Relaxed crystal structures

Sr2NiScPO3 (P4/nmm), relaxed in r2SCAN:
{"group": "P4/nmm", "origin": 2, "cell": {"a": 4.032, "c": 15.245}, "sites": [["Sr", "2c", 0.25, 0.25, 0.1766], ["Sr", "2c", 0.25, 0.25, 0.4111], ["Ni", "2a", 0.75, 0.25, 0], ["Sc", "2c", 0.25, 0.25, 0.699], ["P", "2c", 0.25, 0.25, 0.9333], ["O", "2c", 0.25, 0.25, 0.5691], ["O", "4f", 0.75, 0.25, 0.2789]]}

Ba2NiScAsO3 (P4/nmm), relaxed in r2SCAN:
{"group": "P4/nmm", "origin": 2, "cell": {"a": 4.149, "c": 16.421}, "sites": [["Ba", "2c", 0.25, 0.25, 0.1797], ["Ba", "2c", 0.25, 0.25, 0.4122], ["Ni", "2a", 0.75, 0.25, 0], ["Sc", "2c", 0.25, 0.25, 0.6938], ["As", "2c", 0.25, 0.25, 0.9329], ["O", "2c", 0.25, 0.25, 0.5736], ["O", "4f", 0.75, 0.25, 0.2861]]}

Mg2NiScPO3 (P4/nmm), relaxed in r2SCAN:
{"group": "P4/nmm", "origin": 2, "cell": {"a": 3.852, "c": 14.296}, "sites": [["Mg", "2c", 0.25, 0.25, 0.1904], ["Mg", "2c", 0.25, 0.25, 0.4316], ["Ni", "2a", 0.75, 0.25, 0], ["Sc", "2c", 0.25, 0.25, 0.7075], ["P", "2c", 0.25, 0.25, 0.9239], ["O", "2c", 0.25, 0.25, 0.5647], ["O", "4f", 0.75, 0.25, 0.2582]]}

Ba2NiScPO3 (P4/nmm), relaxed in r2SCAN:
{"group": "P4/nmm", "origin": 2, "cell": {"a": 4.103, "c": 16.355}, "sites": [["Ba", "2c", 0.25, 0.25, 0.1751], ["Ba", "2c", 0.25, 0.25, 0.4115], ["Ni", "2a", 0.75, 0.25, 0], ["Sc", "2c", 0.25, 0.25, 0.6957], ["P", "2c", 0.25, 0.25, 0.9402], ["O", "2c", 0.25, 0.25, 0.5745], ["O", "4f", 0.75, 0.25, 0.283]]}

Ca2NiScPO3 (P4/nmm), relaxed in r2SCAN:
{"group": "P4/nmm", "origin": 2, "cell": {"a": 3.975, "c": 14.385}, "sites": [["Ca", "2c", 0.25, 0.25, 0.179], ["Ca", "2c", 0.25, 0.25, 0.4125], ["Ni", "2a", 0.75, 0.25, 0], ["Sc", "2c", 0.25, 0.25, 0.7017], ["P", "2c", 0.25, 0.25, 0.928], ["O", "2c", 0.25, 0.25, 0.5641], ["O", "4f", 0.75, 0.25, 0.2754]]}

Ba2NiScPO3 (P4/nmm), relaxed in PBEsol:
{"group": "P4/nmm", "origin": 2, "cell": {"a": 4.076, "c": 16.112}, "sites": [["Ba", "2c", 0.25, 0.25, 0.1744], ["Ba", "2c", 0.25, 0.25, 0.4111], ["Ni", "2a", 0.75, 0.25, 0], ["Sc", "2c", 0.25, 0.25, 0.6968], ["P", "2c", 0.25, 0.25, 0.9396], ["O", "2c", 0.25, 0.25, 0.5741], ["O", "4f", 0.75, 0.25, 0.2818]]}

Sr2NiScPO3 (P4/nmm), relaxed in PBEsol:
{"group": "P4/nmm", "origin": 2, "cell": {"a": 4.01, "c": 15.069}, "sites": [["Sr", "2c", 0.25, 0.25, 0.1756], ["Sr", "2c", 0.25, 0.25, 0.4106], ["Ni", "2a", 0.75, 0.25, 0], ["Sc", "2c", 0.25, 0.25, 0.7001], ["P", "2c", 0.25, 0.25, 0.9326], ["O", "2c", 0.25, 0.25, 0.569], ["O", "4f", 0.75, 0.25, 0.2776]]}

Ra2NiScPO3 (P4/nmm), relaxed in r2SCAN:
{"group": "P4/nmm", "origin": 2, "cell": {"a": 4.151, "c": 16.933}, "sites": [["Ra", "2c", 0.25, 0.25, 0.1737], ["Ra", "2c", 0.25, 0.25, 0.4112], ["Ni", "2a", 0.75, 0.25, 0], ["Sc", "2c", 0.25, 0.25, 0.6955], ["P", "2c", 0.25, 0.25, 0.9446], ["O", "2c", 0.25, 0.25, 0.5786], ["O", "4f", 0.75, 0.25, 0.2839]]}
